Relaxed structures: amorphous Ti50La26Si24 oxide

A learned potential made each cell by melting and quenching, and DFT then relaxed it at 0 K.

A cell of the glass, with its volume free (La10O67Si8Ti18), relaxed in r2SCAN+rVV10:
103
Lattice="10.9627 0 0 0 10.9627 0 0 0 10.9627" pbc="T T T"
La 6.391 6.434 0.031
O 0.356 0.585 0.095
O 3.824 6.677 0.168
O 1.629 9.018 0.545
O 3.312 3.888 0.621
O 8.205 4.573 0.587
Ti 10.57 2.091 0.922
O 2.666 0.545 1.016
O 8.981 1.119 0.99
La 10.298 7.347 1.044
O 1.349 5.683 1.257
Ti 3.818 1.788 1.427
O 1.057 3.222 1.423
Ti 3.343 5.624 1.527
La 4.036 9.311 1.461
O 5.119 0.573 1.9
O 5.97 8.041 1.911
O 7.618 10.107 1.862
Ti 1.133 10.476 1.853
O 7.078 2.538 2.036
Si 8.151 3.739 2.009
O 5.218 5.404 2.036
O 10.418 9.54 2.015
O 9.714 3.301 2.335
Ti 9.229 10.901 2.337
O 3.159 7.295 2.522
O 0.074 0.976 2.609
O 8.446 7.638 2.57
Si 7.2 8.715 2.709
Ti 0.611 4.388 2.847
O 10.417 5.825 3.063
O 7.757 4.822 3.165
O 2.061 9.98 3.199
O 3.493 2.144 3.279
O 2.684 4.665 3.304
Ti 5.979 5.354 3.684
O 8.842 0.801 3.94
La 6.387 1.051 3.852
Si 3.649 3.534 4.065
Si 3.46 7.488 4.078
O 6.837 9.409 4.131
O 5.292 3.711 4.153
Ti 8.92 6.431 4.164
O 0.636 3.258 4.25
Ti 10.538 1.695 4.379
O 7.057 6.652 4.515
O 4.133 8.888 4.481
O 4.456 6.284 4.623
O 2.133 7.209 4.976
O 9.539 7.919 5.01
O 0.713 0.796 5.34
O 3.218 3.744 5.615
O 9.217 5.254 5.579
Ti 2.677 5.615 5.84
O 9.719 2.6 5.94
La 2.373 9.904 5.92
La 6.021 8.076 6.018
O 5.997 1.239 6.093
O 1.104 5.025 6.421
Si 9.871 8.743 6.382
Si 9.057 3.988 6.542
O 9.146 10.162 6.476
O 0.499 8.696 6.698
O 3.377 1.042 6.804
La 1.393 2.669 6.795
O 7.541 3.517 6.895
O 5.91 5.766 6.876
Si 4.895 1.395 7.294
O 4.292 9.326 7.268
O 3.249 6.312 7.351
La 8.351 0.994 7.533
O 9.243 7.796 7.611
Ti 6.217 4.49 7.917
O 4.86 2.926 7.983
O 9.825 4.273 7.972
La 0.239 6.46 8.047
O 6.965 9.019 8.115
O 10.953 1.209 8.161
O 5.638 0.504 8.485
Ti 5.335 9.536 8.743
O 7.511 5.233 9.105
O 5.059 7.562 9.127
O 1.87 10.212 9.083
O 2.335 2.29 9.207
Ti 3.634 6.522 9.166
Ti 8.665 8.856 9.161
O 2.044 7.613 9.302
Ti 1.13 0.905 9.444
O 2.187 4.861 9.42
O 4.861 4.938 9.435
O 8.004 2.554 9.525
O 8.484 10.602 9.512
Ti 8.842 4.083 9.723
Ti 3.818 3.371 9.753
O 10.672 8.614 9.755
Si 1.306 8.927 9.9
O 10.588 5.611 10.251
O 10.591 3.119 10.36
O 8.249 7.84 10.573
O 5.279 9.844 10.562
O 4.76 2.141 10.724
Ti 1.019 4.493 10.774
La 6.781 0.809 10.935

A cell of the glass, with its volume free (La8O64Si9Ti17), relaxed in r2SCAN+rVV10:
98
Lattice="10.851 0 0 0 10.851 0 0 0 10.851" pbc="T T T"
O 8.853 1.212 0.211
O 5.428 7.804 0.185
O 8.523 6.226 0.476
O 6.05 3.33 0.568
La 8.562 3.693 0.834
La 1.384 5.092 0.835
Ti 10.435 0.61 0.911
O 4.158 9.996 0.862
Ti 2.639 0.23 1.181
O 0.012 2.577 1.272
O 0.117 7.188 1.267
O 1.625 9.252 1.289
Si 4.662 8.568 1.439
La 7.175 10.67 1.351
O 8.355 8.598 1.703
O 3.631 1.672 1.925
O 3.819 4.654 1.959
Ti 9.174 7.181 2.111
O 3.621 7.535 2.068
Ti 5.191 3.035 2.314
O 9.529 10.815 2.405
O 10.443 4.74 2.543
O 5.763 9.016 2.548
O 1.486 0.549 2.555
O 6.341 1.588 2.624
Ti 1.287 8.013 2.672
Si 10.773 3.12 2.793
O 1.843 6.282 3.13
Ti 3.748 5.941 3.194
O 9.32 2.801 3.434
O 6.159 4.1 3.389
O 8.243 5.99 3.426
O 10.426 8.181 3.46
Ti 2.56 1.72 3.627
O 1.326 3.079 3.575
O 5.482 6.711 3.991
Ti 9.412 9.84 3.967
O 2.222 8.84 4.094
O 4.173 2.653 4.202
Ti 9.261 4.688 4.238
Ti 6.158 8.532 4.348
O 7.887 8.791 4.334
O 3.317 5.147 4.822
O 5.521 10.43 4.848
O 8.608 0.407 4.915
La 6.807 1.852 4.93
Ti 6.618 5.447 4.925
O 2.365 0.789 5.131
O 10.843 10.307 5.055
O 7.946 3.994 5.376
O 10.228 5.41 5.477
Ti 1.768 9.867 5.454
Ti 4.023 3.671 5.824
O 10.567 2.599 5.899
La 1.47 6.187 5.956
O 5.484 4.675 6.06
Ti 10.052 0.991 6.159
O 7.405 6.478 6.237
O 5.591 8.361 6.152
Si 5.057 9.866 6.307
O 3.447 9.773 6.577
O 5.028 2.206 6.723
O 1.345 8.494 6.673
O 2.757 3.794 7.121
O 8.736 1.423 7.379
O 8.428 8.616 7.514
O 5.682 10.756 7.513
O 0.308 0.192 7.601
La 9.381 3.833 7.58
O 3.033 6.826 7.691
Si 7.718 7.202 7.654
O 0.63 4.965 7.813
Si 4.882 1.255 8.025
Ti 2.768 8.587 7.962
O 3.318 0.994 8.415
Si 1.704 3.897 8.384
O 8.605 6.069 8.52
O 0.906 2.498 8.648
O 6.448 7.361 8.714
Ti 1.565 0.742 8.833
La 8.903 10.357 8.821
O 4.387 8.814 8.948
O 5.389 4.289 8.962
O 1.744 9.505 9.232
O 5.703 1.702 9.351
O 7.809 3.385 9.527
La 4.192 6.025 9.502
Si 5.837 8.593 9.614
O 2.48 4.339 9.732
O 10.253 7.611 9.675
Si 6.211 3.205 9.765
Si 9.442 6.243 9.951
O 6.859 9.766 9.985
O 10.243 4.836 10.21
O 2.106 7.056 10.422
Ti 0.883 8.377 10.558
O 10.405 10.059 10.627
O 1.521 0.872 10.735

A cell of the glass, with its volume free (La10O67Si8Ti18), relaxed in r2SCAN+rVV10:
103
Lattice="10.9063 0 0 0 10.9063 0 0 0 10.9063" pbc="T T T"
O 10.872 3.707 0.009
O 10.611 8.255 0.037
O 7.234 1.86 0.179
Si 9.412 4.397 0.352
O 1.765 9.849 0.4
O 1.983 1.822 0.556
O 9.503 5.965 0.694
La 4.493 5.189 0.789
Si 6.867 7.958 0.846
O 5.419 7.309 0.927
O 4.188 0.359 0.955
Ti 1.506 3.489 1.056
O 6.673 9.554 1.129
Ti 10.851 10.08 1.143
O 1.441 7.282 1.431
O 6.854 4.773 1.51
La 3.705 8.925 1.613
Ti 7.088 2.745 1.663
O 9.031 3.526 1.712
Ti 10.483 7.196 1.738
O 5.305 2.677 2.143
O 9.705 8.874 2.14
O 2.608 4.639 2.21
O 7.594 7.282 2.217
O 10.841 0.316 2.436
O 0.141 5.463 2.582
O 0.644 2.969 2.73
Si 7.294 5.745 2.72
Ti 4.343 1.075 2.758
O 7.653 1.502 2.956
Ti 1.86 6.126 3.093
O 3.696 6.935 3.129
Ti 10.152 3.952 3.336
La 7.708 9.666 3.284
O 3.046 10.497 3.325
O 8.489 5.213 3.644
O 5.56 0.243 3.744
O 5.97 5.759 3.705
O 0.611 7.66 3.692
O 3.243 2.101 3.823
La 1.183 0.934 4.24
Si 4.941 6.949 4.207
O 5.601 8.414 4.195
Si 8.127 1.638 4.501
O 9.395 2.611 4.471
O 2.198 5.547 4.813
O 9.23 8.34 4.908
O 8.487 0.171 5.02
Si 10.845 8.307 5.021
O 10.592 4.644 5.116
La 3.79 3.753 5.196
O 7.017 2.36 5.545
La 4.287 10.107 5.534
O 2.769 8.295 5.596
O 0.473 9.765 5.557
O 4.544 6.276 5.671
O 1.564 2.843 5.908
La 8.289 4.824 5.998
Ti 2.382 6.77 6.255
O 0.418 7.317 6.292
Si 0.35 3.826 6.379
O 4.574 1.841 6.495
O 7.218 7.188 6.589
O 2.351 0.355 6.679
Si 6.155 1.578 6.764
La 8.295 9.49 6.813
O 6.318 10.885 6.771
O 10.007 3.138 7.163
O 1.001 5.085 7.263
Ti 5.715 6.689 7.295
O 4.818 8.447 7.329
O 6.404 4.806 7.526
Ti 1.025 10.189 7.529
O 10.309 0.01 7.678
O 3.472 3.773 7.69
O 9.27 5.701 7.841
Ti 2.789 1.894 7.863
O 3.094 6.431 7.955
Ti 10.665 6.638 7.983
O 6.766 2.116 8.192
O 9.795 8.313 8.386
O 1.691 8.723 8.616
O 1.423 2.942 8.651
Ti 2.271 4.673 8.74
O 1.533 0.49 9.014
Ti 6.819 3.817 9.047
Ti 4.063 8.037 8.981
O 7.848 10.073 9.056
O 3.891 1.345 9.221
La 10.272 1.853 9.156
O 5.467 6.886 9.151
O 0.795 6.24 9.503
Ti 9.063 9.033 9.904
O 4.146 9.633 9.91
La 6.017 0.251 10.011
O 8.488 4.001 9.969
O 5.476 3.91 10.064
Ti 1.43 7.802 10.265
Ti 2.758 0.436 10.515
O 2.57 4.38 10.544
O 7.862 7.783 10.509
O 3.14 7.272 10.556
O 9.822 10.703 10.684

A cell of the glass, with its volume free (La8O64Si9Ti17), relaxed in r2SCAN+rVV10:
98
Lattice="10.9261 0 0 0 10.9261 0 0 0 10.9261" pbc="T T T"
O 10.636 2.429 0.075
O 9.592 0.05 0.164
O 6.484 0.19 0.221
Si 3.401 9.115 0.179
La 8.525 6.962 0.433
O 5.512 2.731 0.639
O 7.395 4.84 0.652
O 1.988 8.517 0.705
Si 6.751 1.718 0.832
O 4.158 5.915 0.772
Ti 4.063 3.8 1.227
La 1.717 6.18 1.269
O 4.521 8.616 1.326
O 8.159 9.172 1.29
O 3.143 2.281 1.44
O 1.066 0.854 1.562
Si 10.881 2.065 1.639
O 10.556 7.167 1.687
La 10.902 9.568 1.698
Si 4.783 7.037 1.753
O 6.353 6.946 1.992
O 0.467 3.426 2.348
O 7.145 1.351 2.399
Ti 7.149 4.986 2.412
O 9.695 1.443 2.548
O 2.929 4.453 2.704
La 6.266 9.866 2.693
Ti 2.82 0.913 2.775
O 5.363 4.385 2.758
O 8.461 6.213 2.886
O 4.459 0.523 3.02
O 8.171 3.618 2.994
O 3.927 6.913 3.169
O 2.172 10.061 3.242
Si 8.371 2.054 3.31
O 0.724 5.726 3.519
Ti 10.06 6.725 3.515
Ti 1.428 4.092 3.771
O 10.548 8.487 3.969
Ti 4.388 5.346 4.096
O 2.1 2.056 4.191
O 7.365 10.156 4.637
Ti 2.977 9.271 4.696
O 4.831 9.269 4.776
O 8.475 1.773 4.85
O 2.842 5.051 5.185
O 5.664 5.825 5.176
O 1.931 7.747 5.277
O 9.859 6.531 5.378
O 0.575 3.598 5.45
Si 1.458 2.223 5.719
Ti 0.006 8.001 5.778
Ti 6.187 9.898 5.979
O 2.479 10.262 6.015
O 0.501 1.081 6.278
O 7.882 4.54 6.343
Ti 2.443 6.332 6.438
La 8.916 0.408 6.537
O 10.579 9.553 6.535
O 6.232 0.572 6.746
O 2.688 2.563 6.692
O 5.006 3.778 6.677
Ti 6.377 5.045 6.916
O 7.737 9.133 6.924
O 3.91 7.109 7.104
O 0.808 6.525 7.193
La 9.995 4.689 7.284
Ti 1.317 10.61 7.534
Si 3.734 3.418 7.572
O 5.177 9.373 7.695
O 6.65 6.919 7.794
O 9.435 7.394 7.952
Si 7.921 7.987 8.032
O 2.993 4.871 8.078
O 2.716 0.307 8.395
Ti 4.942 7.801 8.368
O 1.293 8.939 8.443
O 8.959 2.848 8.572
La 5.173 0.54 8.843
O 0.061 0.692 8.787
O 0.832 3.688 8.755
O 6.525 4.438 8.764
O 4.038 2.566 8.907
O 8.193 0.254 8.991
Ti 0.183 7.683 8.988
Si 1.87 4.748 9.33
O 9.082 5.327 9.597
O 7.545 8.506 9.562
Ti 9.579 1.458 9.675
Ti 7.89 4.013 9.808
O 1.224 6.193 9.774
O 3.989 8.241 9.832
La 1.992 1.676 10.173
O 10.244 8.42 10.328
Ti 8.107 10.113 10.585
O 2.567 4.18 10.713
O 7.963 2.319 10.876
O 3.496 10.696 10.9

A cell of the glass, with its volume free (La10O67Si8Ti18), relaxed in r2SCAN+rVV10:
103
Lattice="11.0554 0 0 0 11.0554 0 0 0 11.0554" pbc="T T T"
O 2.633 10.811 0.029
La 3.588 2.032 0.071
Ti 5.967 8.456 0.23
Ti 4.084 5.557 0.268
O 0.435 5.514 0.392
O 0.427 8.431 0.497
Ti 9.61 9.181 0.457
O 10.515 10.989 0.545
O 7.592 9.408 0.686
O 5.342 6.87 0.817
La 9.186 5.014 0.884
Ti 10.33 1.737 1.143
O 1.245 2.76 1.087
Ti 1.681 6.781 1.186
Si 6.386 3.385 1.276
O 4.908 4.101 1.309
O 9.255 7.482 1.348
O 5.947 1.808 1.483
O 2.834 8.262 1.717
O 8.69 1.274 1.906
La 1.349 10.112 1.902
O 2.78 5.597 1.969
O 5.271 9.213 2.003
O 3.206 1.774 2.443
La 6.964 10.815 2.408
O 10.078 3.19 2.503
O 7.417 3.796 2.514
Si 1.696 2.356 2.575
O 0.657 1.12 2.811
Si 3.998 8.564 2.764
O 10.007 9.57 2.78
O 0.716 7.092 2.977
Ti 9.992 7.456 3.063
O 9.325 5.756 3.219
Ti 8.854 2.369 3.544
O 3.23 9.76 3.609
O 1.535 3.384 3.791
O 4.212 7.319 3.804
La 4.845 2.34 4.047
O 7.12 7.152 4.053
O 7.12 1.483 4.2
Ti 7.915 5.147 4.334
La 2.134 5.564 4.303
O 9.712 0.941 4.485
Ti 9.922 10.078 4.53
O 6.069 4.897 4.624
O 5.377 10.614 4.628
O 9.729 8.131 4.822
Ti 5.557 6.668 4.927
O 8.754 3.619 4.971
O 7.957 9.869 4.969
Si 3.79 10.443 5.014
O 3.079 0.834 5.166
O 0.58 10.234 5.198
O 3.672 3.758 5.274
La 0.825 1.677 5.466
Ti 6.998 0.38 5.648
Ti 7.975 7.946 5.69
O 8.438 6.032 5.861
O 0.854 4.99 6.227
O 3.338 9.408 6.201
O 6.103 7.814 6.291
O 4.344 5.905 6.378
O 5.592 1.21 6.498
Si 4.197 4.298 6.706
O 8.279 0.786 6.872
Ti 1.524 9.667 6.915
O 0.396 8.452 7.259
O 10.741 2.51 7.381
O 5.466 3.616 7.422
La 9.41 4.515 7.421
O 8.518 8.193 7.392
O 1.023 0.271 7.583
Si 1.685 5.07 7.622
O 2.908 3.998 7.674
O 2.292 6.542 7.909
La 4.438 7.496 8.239
Ti 5.317 1.492 8.324
Si 8.148 1.292 8.426
O 7.325 5.595 8.373
O 7.885 2.913 8.458
Ti 0.094 1.38 8.695
O 0.611 4.783 8.821
O 2.468 9.257 8.772
O 6.76 0.577 8.944
Ti 8.233 7.337 8.943
O 3.946 0.448 8.982
Ti 6.357 4.265 9.137
O 9.462 0.818 9.224
O 9.516 6.123 9.423
La 0.554 7.44 9.368
O 4.965 5.436 9.633
O 1.38 2.181 9.669
O 5.262 2.687 9.695
O 6.628 7.798 9.686
O 9.411 8.682 9.839
Si 3.343 10.183 9.785
O 4.614 9.241 10.211
Ti 1.007 3.893 10.513
O 2.776 4.195 10.638
O 2.742 6.796 10.694
O 10.172 3.041 10.871
O 7.134 4.002 10.985

A cell of the glass, with its volume free (La8O64Si9Ti17), relaxed in r2SCAN+rVV10:
98
Lattice="10.8311 0 0 0 10.8311 0 0 0 10.8311" pbc="T T T"
La 8.06 10.792 0.003
O 8.747 4.989 0.417
O 0.798 2.631 0.487
O 5.874 6.983 0.464
Ti 0.719 8.355 0.583
O 7.285 2.28 0.679
O 9.817 8.28 0.665
O 3.868 2 0.791
Ti 5.651 2.395 1.339
O 9.623 0.861 1.389
Ti 1.832 5.885 1.596
O 1.004 9.943 1.624
Ti 2.354 2.22 1.767
O 2.342 4.038 1.848
O 3.784 5.966 1.858
La 8.402 6.88 1.888
Si 4.993 7.032 1.851
O 4.372 8.535 1.863
La 9.7 3.231 2.048
O 6.928 9.639 2.075
O 1.63 7.661 2.21
O 0.124 5.497 2.309
O 5.46 3.924 2.383
Ti 5.106 10.175 2.517
O 5.731 1.149 2.649
Ti 10.585 0.06 2.654
O 3.293 10.734 2.668
O 0.946 1.544 2.9
O 8.08 4.693 2.958
O 6.059 6.543 2.98
Ti 2.32 9.252 3.069
O 9.269 9.689 3.247
Ti 3.768 4.28 3.292
O 3.251 2.553 3.547
Ti 6.61 4.791 3.915
Ti 7.605 9.839 3.876
O 9.551 1.508 3.977
O 2.409 5.504 4.027
O 9.427 6.704 3.963
Ti 0.129 5.661 4.239
O 1.024 9.819 4.237
O 3.365 8.101 4.255
O 5.399 9.978 4.252
O 10.705 3.947 4.411
O 7.296 8.282 4.699
O 7.087 3.074 4.811
O 4.813 4.311 4.812
La 4.94 1.554 5.049
Si 2.755 6.796 5.009
O 7.395 0.39 5.197
Ti 8.376 1.889 5.229
O 1.162 7.114 5.243
La 0.991 1.942 5.345
O 7.016 5.785 5.485
Ti 8.486 7.026 5.588
O 9.639 8.622 5.712
O 2.859 0.649 5.786
Ti 0.485 8.913 5.898
La 5.315 8.452 6.181
O 9.914 5.845 6.255
O 3.732 6.518 6.271
O 2.435 3.443 6.398
O 9.488 2.211 6.757
O 2.718 8.978 6.834
O 0.352 10.533 6.812
Si 3.038 10.558 7.111
La 5.562 4.548 7.234
O 4.684 10.56 7.209
O 5.636 2.208 7.3
O 7.943 7.532 7.336
Si 10.68 6.29 7.605
O 0.458 7.796 7.621
O 7.004 9.846 7.639
Si 2.238 4.067 7.848
O 1.187 5.365 7.806
O 7.822 3.817 8.085
Si 8.76 2.502 8.183
Ti 6.098 0.618 8.255
Si 8.094 8.835 8.289
O 2.261 0.182 8.441
O 3.548 4.752 8.511
La 2.683 7.216 8.634
Ti 0.507 10.235 8.641
O 7.944 1.24 8.712
O 5.029 7.577 8.689
O 1.509 2.949 8.78
O 9.431 9.554 8.802
O 9.756 6.084 8.918
O 6.807 5.762 9.253
O 9.788 3.143 9.36
Ti 8.501 4.964 9.518
O 10.767 0.862 9.56
Si 6.206 7.202 9.719
O 7.396 8.336 9.748
Si 0.411 2.392 9.792
O 1.336 8.991 9.815
O 5.82 0.346 9.943
O 1.51 6.531 10.793
